Relaxed structures: Cmcm KCuO2(110) on I-42d CuGaSe2(101)

2 cells of KCuO2(110) on 2 of CuGaSe2(101), with [001] along [010]; the film is strained by +3.5% and +0.1% in the plane and −1.8% along its normal. The learned potential PET-MAD placed the film on the substrate, for up to three pairs of terminations. DFT then relaxed up to 6 Å on each side of the interface, with the rest of the substrate held and the rest of the film rigid, and the same atoms of each slab alone.

The interface (44 Cu, 20 Ga, 24 K, 48 O and 40 Se atoms), relaxed in r2SCAN+rVV10:
176
Lattice="5.5943 0 0 0 12.3769 0 0 0 61.44" pbc="T T F"
Se 4.212 5.305 6.861
Se 1.415 11.493 6.861
Se 1.314 2.914 7.872
Se 4.111 9.103 7.872
Ga 2.404 0.838 8.049
Ga 5.201 7.027 8.049
Ga 2.785 4.657 8.646
Ga 5.582 10.845 8.646
Se 4.281 0.423 9.425
Se 1.484 6.612 9.425
Cu 0.112 2.336 9.865
Cu 2.91 8.524 9.865
Se 4.198 4.105 10.562
Se 1.401 10.294 10.562
Cu 5.562 5.978 11.178
Cu 2.765 12.167 11.178
Se 1.393 1.666 11.796
Se 4.191 7.855 11.796
Ga 2.797 3.527 12.438
Ga 0 9.715 12.438
Se 1.377 5.39 13.061
Se 4.174 11.579 13.061
Ga 0 1.065 13.685
Ga 2.797 7.253 13.685
Se 4.196 2.938 14.328
Se 1.399 9.126 14.328
Cu 0 4.791 14.933
Cu 2.797 10.98 14.933
Se 1.42 0.466 15.556
Se 4.217 6.654 15.556
Cu 2.797 2.329 16.18
Cu 0 8.518 16.18
Se 1.399 4.183 16.785
Se 4.196 10.371 16.785
Ga 2.797 6.055 17.428
Ga 0 12.244 17.428
Se 4.174 1.73 18.052
Se 1.377 7.919 18.052
Ga 0 3.593 18.675
Ga 2.797 9.782 18.675
Se 4.196 5.466 19.318
Se 1.399 11.655 19.318
Cu 2.797 1.131 19.923
Cu 0 7.32 19.923
Se 1.42 2.994 20.547
Se 4.217 9.183 20.547
Cu 2.797 4.858 21.17
Cu 0 11.046 21.17
Se 4.196 0.523 21.775
Se 1.399 6.711 21.775
Ga 0 2.396 22.418
Ga 2.797 8.584 22.418
Se 4.174 4.259 23.042
Se 1.377 10.447 23.042
Ga 0 6.122 23.666
Ga 2.797 12.31 23.666
Se 1.399 1.806 24.309
Se 4.196 7.995 24.309
Cu 2.797 3.66 24.913
Cu 0 9.848 24.913
Se 1.42 5.523 25.537
Se 4.217 11.711 25.537
Cu 5.583 1.206 26.172
Cu 2.814 7.367 26.17
Se 1.418 9.245 26.702
Se 4.188 3.07 26.767
Ga 0.021 4.898 27.424
Ga 2.794 11.09 27.397
Se 1.46 0.645 27.986
Se 4.247 6.804 27.999
Ga 0.087 8.676 28.628
Ga 2.908 2.478 28.74
Cu 5.232 0.283 29.341
Se 4.224 10.531 29.281
Se 1.389 4.324 29.377
Cu 2.425 6.453 29.384
Se 1.315 8.146 30.535
Se 4.06 1.78 30.671
Cu 0.021 3.514 31.127
Cu 2.984 9.723 31.091
K 1.451 12.37 32.257
K 1.581 6.071 32.748
O 3.01 10.198 32.941
O 0.097 3.951 33.006
O 0.171 10.262 33.201
O 2.935 4.015 33.313
Cu 4.307 2.835 33.597
Cu 1.528 2.886 33.584
Cu 4.401 9.099 33.55
Cu 1.583 9.151 33.573
O 0.156 1.731 33.974
O 2.976 8.021 34.022
O 2.881 1.767 34.081
O 0.202 8.054 34.117
K 4.36 5.871 34.723
K 4.324 12.025 34.683
K 1.536 1.51 36.412
K 1.577 7.738 36.426
O 0.137 5.567 37.05
O 2.985 5.571 37.062
O 0.133 11.757 37.067
O 2.985 11.757 37.062
Cu 4.358 4.445 37.544
Cu 1.56 4.5 37.524
Cu 4.358 10.633 37.544
Cu 1.56 10.688 37.524
O 0.188 3.389 38.025
O 2.932 3.392 38.026
O 0.188 9.577 38.025
O 2.932 9.58 38.026
K 4.355 1.21 38.67
K 4.355 7.399 38.67
K 1.56 3.043 40.352
K 1.56 9.231 40.352
O 0.135 0.862 40.994
O 2.986 0.862 40.998
O 0.135 7.05 40.994
O 2.986 7.051 40.998
Cu 4.358 5.943 41.504
Cu 1.56 5.997 41.485
Cu 4.358 12.131 41.504
Cu 1.56 12.186 41.485
O 0.188 4.887 41.985
O 2.932 4.89 41.986
O 0.188 11.075 41.985
O 2.932 11.078 41.986
K 4.355 2.708 42.631
K 4.355 8.897 42.631
K 1.56 4.541 44.313
K 1.56 10.729 44.313
O 0.135 2.36 44.955
O 2.986 2.36 44.959
O 0.135 8.548 44.955
O 2.986 8.549 44.959
Cu 1.56 1.307 45.446
Cu 1.56 7.495 45.446
Cu 4.358 1.252 45.465
Cu 4.358 7.441 45.465
O 0.188 0.196 45.946
O 2.932 0.199 45.947
O 0.188 6.385 45.946
O 2.932 6.388 45.947
K 4.355 4.206 46.592
K 4.355 10.395 46.592
K 1.56 6.039 48.274
K 1.56 12.227 48.274
O 0.135 3.858 48.916
O 2.986 3.858 48.92
O 0.135 10.046 48.916
O 2.986 10.047 48.92
Cu 1.56 2.805 49.407
Cu 4.358 2.75 49.426
Cu 4.358 8.939 49.426
Cu 1.56 8.993 49.407
O 0.188 1.694 49.907
O 2.932 1.697 49.908
O 0.188 7.883 49.907
O 2.932 7.886 49.908
K 4.355 5.74 50.624
K 4.355 11.929 50.624
K 1.56 1.516 52.259
K 1.56 7.705 52.259
O 0.143 5.63 53.164
O 2.974 5.632 53.164
O 0.143 11.819 53.164
O 2.974 11.82 53.164
Cu 1.559 4.495 53.479
Cu 4.356 4.456 53.473
Cu 4.356 10.644 53.473
Cu 1.559 10.683 53.479
O 0.18 3.325 53.755
O 2.938 3.324 53.752
O 0.18 9.514 53.755
O 2.938 9.512 53.752
K 4.356 1.31 54.548
K 4.356 7.498 54.548

The strained slab of Cmcm KCuO2(110) alone (24 Cu, 24 K and 48 O atoms), relaxed in r2SCAN+rVV10:
96
Lattice="5.5943 0 0 0 12.3769 0 0 0 35.84" pbc="T T F"
K 1.566 5.941 6.876
K 1.566 12.13 6.877
O 0.152 3.945 7.663
O 2.979 3.945 7.664
O 0.152 10.133 7.664
O 2.978 10.133 7.665
Cu 1.565 2.811 7.941
Cu 4.363 2.773 7.94
Cu 1.565 9 7.941
Cu 4.362 8.961 7.94
O 0.189 1.632 8.245
O 2.942 1.633 8.246
O 0.189 7.82 8.245
O 2.941 7.821 8.245
K 4.363 5.76 9.138
K 4.363 11.948 9.138
K 1.567 1.536 10.777
K 1.565 7.724 10.777
O 0.143 5.6 11.52
O 2.992 5.601 11.521
O 0.143 11.789 11.52
O 2.992 11.789 11.521
Cu 1.567 4.53 11.982
Cu 4.365 4.476 12.002
Cu 1.567 10.719 11.982
Cu 4.365 10.664 12.002
O 0.195 3.42 12.483
O 2.939 3.422 12.484
O 0.195 9.608 12.483
O 2.939 9.611 12.484
K 4.362 1.241 13.128
K 4.362 7.43 13.128
K 1.567 3.074 14.81
K 1.567 9.262 14.81
O 0.142 0.893 15.453
O 2.994 0.893 15.456
O 0.142 7.081 15.453
O 2.994 7.081 15.456
Cu 1.567 6.028 15.943
Cu 1.567 12.217 15.943
Cu 4.365 5.974 15.963
Cu 4.365 12.162 15.963
O 0.195 4.918 16.444
O 2.939 4.92 16.445
O 0.195 11.106 16.444
O 2.939 11.109 16.445
K 4.362 2.739 17.089
K 4.362 8.928 17.089
K 1.567 4.572 18.771
K 1.567 10.76 18.771
O 0.142 2.391 19.413
O 2.994 2.391 19.417
O 0.142 8.579 19.413
O 2.994 8.579 19.417
Cu 1.567 1.338 19.904
Cu 4.365 1.283 19.924
Cu 1.567 7.526 19.904
Cu 4.365 7.472 19.924
O 0.195 0.227 20.404
O 2.939 0.23 20.405
O 0.195 6.416 20.404
O 2.939 6.418 20.405
K 4.362 4.237 21.05
K 4.362 10.426 21.05
K 1.567 6.07 22.732
K 1.567 12.258 22.732
O 0.142 3.889 23.374
O 2.994 3.889 23.378
O 0.142 10.077 23.374
O 2.994 10.078 23.378
Cu 1.567 2.836 23.865
Cu 4.365 2.781 23.884
Cu 1.567 9.024 23.865
Cu 4.365 8.97 23.884
O 0.195 1.725 24.365
O 2.939 1.728 24.366
O 0.195 7.914 24.365
O 2.939 7.917 24.366
K 4.363 5.771 25.083
K 4.363 11.96 25.083
K 1.567 1.547 26.717
K 1.567 7.736 26.717
O 0.151 5.661 27.622
O 2.982 5.663 27.622
O 0.151 11.85 27.622
O 2.982 11.851 27.622
Cu 1.567 4.526 27.937
Cu 4.364 4.487 27.932
Cu 1.567 10.714 27.937
Cu 4.364 10.675 27.932
O 0.188 3.356 28.213
O 2.945 3.355 28.211
O 0.187 9.544 28.213
O 2.945 9.543 28.211
K 4.363 1.341 29.007
K 4.363 7.529 29.007

The interface (44 Cu, 20 Ga, 24 K, 48 O and 40 Se atoms), relaxed in r2SCAN+rVV10:
176
Lattice="5.5943 0 0 0 12.3769 0 0 0 61.44" pbc="T T F"
Se 3.815 1.667 6.608
Se 1.018 7.855 6.608
Cu 5.514 0.382 7.298
Cu 2.717 6.571 7.298
Cu 5.272 2.949 7.894
Cu 2.475 9.137 7.894
Se 4.3 5.226 8.191
Se 1.503 11.415 8.191
Ga 2.882 1.01 8.7
Ga 0.085 7.199 8.7
Se 1.42 2.841 9.444
Se 4.217 9.029 9.444
Ga 2.802 4.752 10.041
Ga 0.004 10.941 10.041
Se 4.192 0.419 10.68
Se 1.395 6.607 10.68
Cu 5.589 2.265 11.283
Cu 2.792 8.454 11.283
Se 4.217 4.126 11.907
Se 1.42 10.314 11.907
Cu 0 5.989 12.53
Cu 2.797 12.177 12.53
Se 1.399 1.654 13.135
Se 4.196 7.842 13.135
Ga 2.797 3.527 13.778
Ga 0 9.715 13.778
Se 1.377 5.39 14.402
Se 4.174 11.579 14.402
Ga 0 1.065 15.026
Ga 2.797 7.253 15.026
Se 4.196 2.938 15.669
Se 1.399 9.126 15.669
Cu 0 4.791 16.273
Cu 2.797 10.98 16.273
Se 1.42 0.466 16.897
Se 4.217 6.654 16.897
Cu 2.797 2.329 17.521
Cu 0 8.518 17.521
Se 1.399 4.183 18.125
Se 4.196 10.371 18.125
Ga 2.797 6.055 18.768
Ga 0 12.244 18.768
Se 4.174 1.73 19.392
Se 1.377 7.919 19.392
Ga 0 3.593 20.016
Ga 2.797 9.782 20.016
Se 4.196 5.466 20.659
Se 1.399 11.655 20.659
Cu 2.797 1.131 21.263
Cu 0 7.32 21.263
Se 1.42 2.994 21.887
Se 4.217 9.183 21.887
Cu 2.797 4.858 22.511
Cu 0 11.046 22.511
Se 4.196 0.523 23.115
Se 1.399 6.711 23.115
Ga 0 2.396 23.758
Ga 2.797 8.584 23.758
Se 4.174 4.259 24.382
Se 1.377 10.447 24.382
Ga 0 6.122 25.006
Ga 2.797 12.31 25.006
Se 1.4 1.8 25.657
Se 4.19 7.983 25.66
Cu 2.806 3.656 26.273
Cu 5.588 9.842 26.263
Se 1.423 5.529 26.87
Se 4.214 11.716 26.875
Cu 0.079 1.13 27.563
Cu 2.88 7.318 27.584
Se 1.473 9.23 28.04
Se 4.278 3.035 28.059
Ga 0.037 4.978 28.789
Ga 2.817 11.17 28.79
Se 1.339 0.553 29.52
Ga 2.479 2.614 29.537
Se 4.137 6.721 29.542
Ga 5.233 8.808 29.466
Se 1.403 4.341 30.621
Se 4.087 10.435 30.644
K 5.567 0.271 32.687
K 5.516 6.442 32.772
O 4.111 2.298 33.332
O 1.361 2.279 33.415
O 1.365 8.481 33.392
O 4.135 8.467 33.458
Cu 2.736 3.442 33.735
Cu 5.532 3.395 33.733
Cu 2.75 9.636 33.736
Cu 5.549 9.597 33.745
O 1.313 4.546 34.143
O 4.157 4.557 34.105
O 1.332 10.768 34.072
O 4.171 10.76 34.104
K 2.755 0.473 34.892
K 2.732 6.655 34.905
K 5.536 4.764 36.566
K 5.543 10.959 36.556
O 1.371 0.72 37.259
O 4.117 0.72 37.258
O 1.37 6.907 37.261
O 4.116 6.907 37.26
Cu 2.744 1.846 37.734
Cu 5.54 1.792 37.714
Cu 2.744 8.035 37.734
Cu 5.54 7.98 37.714
O 1.318 2.9 38.216
O 4.168 2.902 38.215
O 1.318 9.088 38.216
O 4.168 9.091 38.215
K 2.741 5.081 38.86
K 2.741 11.269 38.86
K 5.54 3.248 40.542
K 5.54 9.437 40.542
O 1.372 5.429 41.188
O 4.115 5.429 41.184
O 1.372 11.617 41.188
O 4.115 11.618 41.184
Cu 2.744 0.348 41.695
Cu 5.54 0.294 41.675
Cu 2.744 6.537 41.695
Cu 5.54 6.482 41.675
O 1.318 1.401 42.177
O 4.168 1.404 42.176
O 1.318 7.59 42.177
O 4.168 7.593 42.176
K 2.741 3.583 42.821
K 2.741 9.771 42.821
K 5.54 1.75 44.503
K 5.54 7.939 44.503
O 1.372 3.931 45.149
O 4.115 3.931 45.145
O 1.372 10.119 45.149
O 4.115 10.12 45.145
Cu 5.54 4.984 45.636
Cu 5.54 11.173 45.636
Cu 2.744 5.039 45.655
Cu 2.744 11.227 45.655
O 1.318 6.092 46.137
O 4.168 6.095 46.136
O 1.318 12.28 46.137
O 4.168 12.283 46.136
K 2.741 2.085 46.782
K 2.741 8.273 46.782
K 5.54 0.252 48.464
K 5.54 6.441 48.464
O 1.372 2.433 49.11
O 4.115 2.433 49.106
O 1.372 8.621 49.11
O 4.115 8.622 49.106
Cu 2.744 3.541 49.616
Cu 5.54 3.486 49.597
Cu 2.744 9.729 49.616
Cu 5.54 9.675 49.597
O 1.318 4.594 50.098
O 4.168 4.597 50.097
O 1.318 10.782 50.098
O 4.168 10.785 50.097
K 2.741 0.551 50.815
K 2.741 6.739 50.815
K 5.54 4.775 52.449
K 5.54 10.963 52.449
O 1.36 0.659 53.354
O 4.123 0.661 53.354
O 1.36 6.848 53.354
O 4.123 6.849 53.354
Cu 2.742 1.835 53.664
Cu 5.54 1.796 53.669
Cu 2.742 8.024 53.664
Cu 5.54 7.985 53.669
O 1.324 2.967 53.943
O 4.16 2.966 53.945
O 1.324 9.156 53.943
O 4.16 9.155 53.945
K 2.742 4.981 54.739
K 2.742 11.17 54.739
